Relaxed structures: Pt(111) on ZnO(11−20) (wurtzite structure)

The metal film is strained to fit the substrate, and the learned potential PET-MAD placed it. DFT then relaxed the substrate's upper half and the film's two nearest planes, with the rest of the film rigid.

The substrate's slab alone (36 O and 36 Zn atoms), relaxed in r2SCAN+rVV10:
72
Lattice="-5.5862 5.1955 0 -5.5862 -10.391 0 0 0 28.1388" pbc="T T F"
O -7.411 -4.538 5.5
O -9.349 -1.941 5.5
O -3.763 -1.941 5.5
O -7.411 0.658 5.5
O -1.825 0.658 5.5
O -3.763 3.254 5.5
Zn -7.66 -7.906 5.732
Zn -9.097 -5.309 5.737
Zn -3.511 -5.309 5.737
Zn -7.66 -2.711 5.732
Zn -2.074 -2.711 5.732
Zn -3.511 -0.113 5.737
Zn -4.68 -7.77 7.082
O -6.534 -7.146 7.118
Zn -6.493 -5.173 7.081
O -10.225 -4.547 7.119
O -4.639 -4.547 7.119
Zn -4.68 -2.575 7.082
O -6.534 -1.95 7.118
Zn -6.493 0.022 7.081
Zn -0.907 0.022 7.081
O -4.639 0.648 7.119
Zn -4.68 2.621 7.082
O -6.534 3.245 7.118
Zn -7.448 -7.795 8.748
Zn -9.31 -5.197 8.748
Zn -3.724 -5.197 8.748
O -7.448 -4.571 8.748
Zn -7.448 -2.6 8.748
Zn -1.862 -2.6 8.748
O -9.31 -1.973 8.748
O -3.724 -1.973 8.748
Zn -3.724 -0.002 8.748
O -7.448 0.624 8.748
O -1.862 0.624 8.748
O -3.724 3.222 8.748
Zn -4.667 -7.802 10.335
Zn -6.505 -5.205 10.335
Zn -4.667 -2.607 10.335
Zn -6.505 -0.009 10.335
Zn -0.919 -0.009 10.335
Zn -4.667 2.589 10.335
O -6.532 -7.178 10.367
O -10.225 -4.58 10.367
O -4.639 -4.58 10.367
O -6.532 -1.983 10.367
O -4.639 0.615 10.367
O -6.532 3.213 10.367
Zn -7.483 -7.798 12.016
Zn -9.274 -5.201 12.016
Zn -3.688 -5.201 12.016
O -7.423 -4.571 11.972
Zn -7.483 -2.603 12.016
Zn -1.897 -2.603 12.016
O -9.333 -1.974 11.971
O -3.747 -1.974 11.971
Zn -3.688 -0.005 12.016
O -7.423 0.624 11.972
O -1.837 0.624 11.972
O -3.747 3.222 11.971
Zn -4.866 -7.937 13.357
Zn -6.303 -5.339 13.357
Zn -4.866 -2.741 13.357
Zn -6.303 -0.143 13.357
Zn -0.717 -0.143 13.357
Zn -4.866 2.454 13.357
O -6.556 -7.165 13.592
O -10.199 -4.567 13.593
O -4.613 -4.567 13.593
O -6.556 -1.969 13.592
O -4.613 0.628 13.593
O -6.556 3.226 13.592

The strained film alone (52 Pt atoms), relaxed in r2SCAN+rVV10:
52
Lattice="-5.5862 5.1955 0 -5.5862 -10.391 0 0 0 28.1388" pbc="T T F"
Pt -6.509 -8.8 15.944
Pt -4.361 -7.202 15.944
Pt -6.939 -6.003 15.944
Pt -9.517 -4.804 15.944
Pt -4.79 -4.404 15.944
Pt -7.369 -3.205 15.944
Pt -2.642 -2.806 15.944
Pt -5.22 -1.607 15.944
Pt -7.798 -0.408 15.944
Pt -3.072 -0.008 15.944
Pt -5.65 1.191 15.944
Pt -3.501 2.79 15.944
Pt -6.08 3.988 15.944
Pt -4.908 -8.715 18.205
Pt -7.486 -7.516 18.205
Pt -5.338 -5.917 18.205
Pt -7.916 -4.718 18.205
Pt -3.189 -4.319 18.205
Pt -5.767 -3.12 18.205
Pt -8.345 -1.921 18.205
Pt -3.619 -1.521 18.205
Pt -6.197 -0.322 18.205
Pt -1.47 0.077 18.205
Pt -4.048 1.276 18.205
Pt -6.627 2.475 18.205
Pt -4.478 4.074 18.205
Pt -5.893 -7.409 20.435
Pt -8.471 -6.21 20.435
Pt -3.745 -5.81 20.435
Pt -11.05 -5.011 20.435
Pt -6.323 -4.611 20.435
Pt -8.901 -3.412 20.435
Pt -4.174 -3.013 20.435
Pt -6.753 -1.814 20.435
Pt -2.026 -1.414 20.435
Pt -4.604 -0.215 20.435
Pt -7.182 0.984 20.435
Pt -2.456 1.384 20.435
Pt -5.034 2.583 20.435
Pt -6.466 -8.874 22.701
Pt -4.318 -7.276 22.701
Pt -6.896 -6.077 22.701
Pt -9.474 -4.878 22.701
Pt -4.747 -4.478 22.701
Pt -7.326 -3.279 22.701
Pt -2.599 -2.879 22.701
Pt -5.177 -1.68 22.701
Pt -7.755 -0.481 22.701
Pt -3.028 -0.082 22.701
Pt -5.607 1.117 22.701
Pt -3.458 2.716 22.701
Pt -6.036 3.915 22.701
